Relaxed structures: Fd-3m MgSc2S4(110) on Cmcm Ta3N5(001)

1 cell of MgSc2S4(110) on 4 of Ta3N5(001), with [1-10] along [100]; the film is strained by +3.0% and −3.7% in the plane and +0.9% along its normal. The learned potential PET-MAD placed the film on the substrate, for up to three pairs of terminations. DFT then relaxed up to 6 Å on each side of the interface, with the rest of the substrate held and the rest of the film rigid, and the same atoms of each slab alone.

The strained slab of Fd-3m MgSc2S4(110) alone (10 Mg, 40 S and 20 Sc atoms), relaxed in r2SCAN+rVV10:
70
Lattice="-7.7481 0 0 0 -10.2404 0 0 0 33.6" pbc="T T F"
S -2.696 -8.858 7.213
S -2.131 -4.031 7.351
Sc -2.14 -6.519 7.649
S -7.516 -1.478 8.81
Mg -1.751 -0.198 8.804
S -0.247 -6.422 9.131
Sc -0.3 -3.87 9.142
S -3.993 -1.272 9.123
Mg -4.192 -8.832 9.188
Sc -3.758 -3.743 9.236
S -3.938 -6.315 9.293
S -5.921 -3.884 10.63
Sc -5.923 -1.324 10.774
S -5.883 -9.011 11.01
S -2.089 -9.044 10.994
Sc -1.987 -6.476 11.017
S -1.988 -3.882 10.953
Mg -5.884 -5.186 12.72
Sc -3.997 -9.067 12.811
Sc -0.071 -9.047 12.77
S -3.805 -6.496 12.839
S -0.227 -6.497 12.846
S -4.188 -1.356 12.799
S -7.649 -1.324 12.76
Mg -2.04 -2.444 12.928
S -5.91 -9.053 14.528
S -2.037 -9.045 14.526
Sc -2.038 -6.489 14.683
Sc -5.912 -1.369 14.684
S -5.911 -3.925 14.841
S -2.037 -3.932 14.839
Mg -5.91 -7.736 16.58
S -3.799 -6.477 16.581
S -0.277 -6.484 16.579
Sc -3.971 -3.925 16.581
Sc -0.101 -3.932 16.58
S -7.675 -1.378 16.581
S -4.148 -1.376 16.58
Mg -2.037 -0.117 16.581
S -5.911 -3.925 18.32
S -2.036 -3.933 18.322
Sc -2.038 -6.489 18.478
Sc -5.912 -1.369 18.477
S -5.911 -9.052 18.633
S -2.037 -9.045 18.634
Sc -3.975 -9.052 20.374
Sc -0.097 -9.046 20.375
S -3.801 -6.498 20.375
S -0.274 -6.496 20.373
Mg -5.911 -5.237 20.375
Mg -2.036 -2.616 20.374
S -7.673 -1.357 20.375
S -4.151 -1.364 20.373
S -5.912 -9.096 22.071
S -2.038 -9.061 22.135
Sc -2.038 -6.571 22.199
S -2.04 -4 22.326
Sc -5.911 -1.404 22.397
S -5.911 -3.965 22.572
Mg -5.912 -7.604 23.851
S -3.888 -6.409 24.125
S -0.189 -6.411 24.12
Sc -3.776 -3.771 24.072
Sc -0.301 -3.774 24.073
S -7.727 -1.378 24.156
S -4.097 -1.373 24.16
Mg -2.037 -0.039 24.432
Sc -2.038 -6.638 25.746
S -2.039 -4.089 25.893
S -2.024 -8.861 26.368
